Relaxed structures: Pnma Sr2Si(100) on I41/a BaAu2O4(110)

2 cells of Sr2Si(100) on 2 of BaAu2O4(110), with [001] along [1-10]; the film is strained by +0.4% and −4.9% in the plane and +2.1% along its normal. The learned potential PET-MAD placed the film on the substrate, for up to three pairs of terminations. DFT then relaxed up to 6 Å on each side of the interface, with the rest of the substrate held and the rest of the film rigid, and the same atoms of each slab alone.

The interface (32 Au, 16 Ba, 64 O, 24 Si and 48 Sr atoms), relaxed in r2SCAN+rVV10:
184
Lattice="6.0173 6.8096 0 -7.7062 6.8096 0 0 0 56" pbc="T T F"
Au -3.743 5.536 6.737
Au 3.119 5.536 6.737
O -2.94 7.416 6.84
O 3.922 7.416 6.84
O -3.2 3.666 6.969
O -4.045 10.476 6.969
Ba -0.747 3.21 7.367
Ba -1.591 10.02 7.367
O -5.35 4.972 7.843
O 1.512 4.972 7.843
O -0.913 5.922 8.02
O -1.758 12.731 8.02
Au -6.052 6.715 8.595
Au 0.81 6.715 8.595
Au -2.561 6.786 8.744
Au 4.301 6.786 8.744
O 0.833 1.652 9.15
O -0.011 8.461 9.15
O -4.341 7.506 9.367
O 2.521 7.506 9.367
Ba 2.927 3.365 9.619
Ba 2.083 10.174 9.619
O -1.134 3.297 10.087
O -1.978 10.106 10.087
O -2.459 5.716 10.452
O 4.402 5.716 10.452
Au -0.221 1.679 10.866
Au -0.637 5.074 10.911
Au -1.065 8.489 10.866
Au -1.482 11.883 10.911
O 1.195 4.465 11.445
O 0.35 11.274 11.445
O -6.995 6.878 11.639
O -0.133 6.878 11.639
Ba -4.275 6.81 12.011
Ba 2.586 6.81 12.011
O -4.699 9.487 12.397
O 2.162 9.487 12.397
O -1.312 1.673 12.557
O -2.156 8.483 12.557
Au -2.138 3.405 13.147
Au 1.293 3.405 13.147
Au -2.982 10.214 13.147
Au 0.449 10.214 13.147
O -2.964 5.136 13.737
O 3.898 5.136 13.737
O -0.42 4.132 13.897
O -1.265 10.942 13.897
Ba 0 0 14.283
Ba -0.844 6.81 14.283
O -4.997 6.718 14.668
O 1.865 6.718 14.668
O 1.4 2.309 14.829
O 0.555 9.119 14.829
Au -4.064 5.107 15.419
Au 2.798 5.107 15.419
Au -4.486 8.512 15.419
Au 2.375 8.512 15.419
O -2.666 7.905 16.009
O 4.195 7.905 16.009
O -3.132 3.496 16.169
O -3.976 10.306 16.169
Ba -0.422 3.405 16.555
Ba -1.267 10.214 16.555
O -0.846 6.082 16.94
O -1.691 12.892 16.94
O -5.165 5.078 17.101
O 1.697 5.078 17.101
Au -5.991 6.81 17.691
Au -2.56 6.81 17.691
Au 0.871 6.81 17.691
Au 4.302 6.81 17.691
O 0.889 1.731 18.28
O 0.045 8.541 18.28
O -4.273 7.537 18.441
O 2.588 7.537 18.441
Ba -3.825 3.386 18.758
Ba 2.985 3.413 18.831
O -2.029 10.116 19.197
O -1.131 3.319 19.253
O -2.423 5.724 19.376
O 4.391 5.727 19.383
Au -1.066 8.521 19.935
Au -1.477 11.919 19.87
Au -0.194 1.706 19.961
Au -0.61 5.112 19.972
O 0.369 11.328 20.34
O 1.183 4.464 20.623
O -6.949 6.89 20.637
O -0.093 6.924 20.672
Ba -4.218 6.815 21.114
Ba 2.619 6.785 21.258
O 2.145 9.495 21.427
O -2.195 8.507 21.6
O -1.283 1.683 21.674
O -4.775 9.47 21.669
Au 0.401 10.277 22.058
Au -2.174 3.446 22.151
Au -3.026 10.252 22.215
Au 1.225 3.452 22.368
O -2.935 5.168 22.718
O -1.278 11.08 22.773
O -0.514 4.199 23.014
O 3.97 5.12 22.958
Ba -7.523 6.823 23.156
Ba -0.722 6.902 23.216
O 1.689 6.732 23.885
O 0.417 9.443 23.868
O 1.263 2.636 24.229
O -5.061 6.752 24.326
Sr -4.281 4.596 24.524
Sr 2.594 4.906 24.886
Sr -0.981 2.948 25.053
Sr -1.473 10.199 25.082
Au -3.194 7.459 25.343
Au 1.983 8.108 25.426
Sr -5.849 8.12 26.17
Si -2.198 12.847 26.882
Si 2.283 9.691 27.114
Si -2.418 8.291 27.391
Si 0.716 4.111 27.524
Sr -2.12 5.232 27.958
Sr 0.778 7.36 28.413
Sr -3.902 10.999 28.797
Sr -1.31 1.517 29.039
Sr 0.1 11.609 28.961
Sr -3.177 7.723 30.35
Sr 0.628 4.303 30.563
Si -2.348 4.798 31.072
Si -6.201 8.203 31.072
Si 2.59 6.501 31.237
Si -1.263 9.905 31.237
Sr 1.734 9.408 31.972
Sr -2.119 12.812 31.972
Sr -0.688 6.674 33.053
Sr -4.541 10.079 33.053
Sr -0.89 2.548 33.383
Sr -4.743 5.953 33.383
Sr 2.706 6.622 34.468
Sr -1.147 10.027 34.468
Si 1.854 9.527 35.204
Si -1.999 12.932 35.204
Si 0.769 4.422 35.367
Si -3.084 7.827 35.367
Sr -2.232 4.922 36.102
Sr -6.085 8.326 36.102
Sr 0.193 7.656 37.184
Sr -3.66 11.061 37.184
Sr -1.766 1.57 37.517
Sr -5.619 4.974 37.517
Sr 0.655 4.304 38.596
Sr -3.198 7.709 38.596
Si -2.348 4.798 39.332
Si -6.201 8.203 39.332
Si 2.59 6.501 39.497
Si -1.263 9.905 39.497
Sr 1.734 9.408 40.232
Sr -2.119 12.812 40.232
Sr -0.688 6.674 41.313
Sr -4.541 10.079 41.313
Sr -0.89 2.548 41.644
Sr -4.743 5.953 41.644
Sr 2.706 6.622 42.728
Sr -1.147 10.027 42.728
Si 1.854 9.527 43.464
Si -1.999 12.932 43.464
Si 0.769 4.422 43.627
Si -3.084 7.827 43.627
Sr -2.223 4.919 44.3
Sr -6.076 8.324 44.3
Sr 0.21 7.668 45.481
Sr -3.643 11.073 45.481
Sr 4.252 8.352 45.882
Sr 0.399 11.757 45.882
Sr 0.597 4.227 46.837
Sr -3.256 7.632 46.837
Si -2.324 4.805 47.429
Si -6.177 8.21 47.429
Si 2.57 6.448 48.02
Si -1.283 9.853 48.02
Sr 1.949 9.63 48.802
Sr -1.904 13.035 48.802
Sr -0.585 6.78 49.238
Sr -4.438 10.184 49.238

The strained slab of Pnma Sr2Si(100) alone (24 Si and 48 Sr atoms), relaxed in r2SCAN+rVV10:
72
Lattice="6.0173 6.8096 0 -7.7062 6.8096 0 0 0 38.4" pbc="T T F"
Sr -0.97 2.506 7.326
Sr -4.822 5.91 7.326
Sr 2.521 6.447 7.707
Sr -1.332 9.854 7.705
Si 1.907 9.639 8.507
Si -1.946 13.044 8.509
Si 0.765 4.47 9.128
Si -3.086 7.876 9.129
Sr -2.154 5.048 9.71
Sr -6.006 8.453 9.709
Sr 0.223 7.734 10.617
Sr -3.629 11.136 10.618
Sr -1.761 1.603 11.103
Sr -5.616 5.011 11.104
Sr 0.676 4.37 12.233
Sr -3.177 7.774 12.234
Si -2.333 4.85 12.923
Si -6.186 8.255 12.923
Si 2.606 6.552 13.088
Si -1.248 9.957 13.088
Sr 1.75 9.459 13.822
Sr -2.103 12.864 13.822
Sr -0.673 6.725 14.904
Sr -4.526 10.13 14.904
Sr -0.874 2.599 15.234
Sr -4.727 6.004 15.234
Sr 2.721 6.673 16.319
Sr -1.132 10.078 16.319
Si 1.87 9.578 17.055
Si -1.983 12.983 17.055
Si 0.785 4.473 17.218
Si -3.068 7.878 17.218
Sr -2.216 4.973 17.953
Sr -6.069 8.378 17.953
Sr 0.209 7.707 19.035
Sr -3.644 11.112 19.035
Sr -1.751 1.621 19.367
Sr -5.604 5.026 19.367
Sr 0.671 4.355 20.446
Sr -3.182 7.76 20.446
Si -2.333 4.85 21.183
Si -6.186 8.255 21.183
Si 2.606 6.552 21.348
Si -1.248 9.957 21.348
Sr 1.75 9.459 22.082
Sr -2.103 12.864 22.082
Sr -0.673 6.725 23.164
Sr -4.526 10.13 23.164
Sr -0.874 2.599 23.494
Sr -4.727 6.004 23.494
Sr 2.721 6.673 24.579
Sr -1.132 10.078 24.579
Si 1.87 9.578 25.315
Si -1.983 12.983 25.315
Si 0.785 4.473 25.478
Si -3.068 7.878 25.478
Sr -2.207 4.971 26.151
Sr -6.06 8.375 26.151
Sr 0.226 7.719 27.332
Sr -3.627 11.124 27.332
Sr -1.75 1.594 27.733
Sr -5.603 4.999 27.733
Sr 0.612 4.278 28.688
Sr -3.241 7.683 28.688
Si -2.309 4.856 29.28
Si -6.162 8.261 29.28
Si 2.586 6.499 29.871
Si -1.267 9.904 29.871
Sr 1.964 9.681 30.653
Sr -1.889 13.086 30.653
Sr -0.57 6.831 31.089
Sr -4.423 10.236 31.089
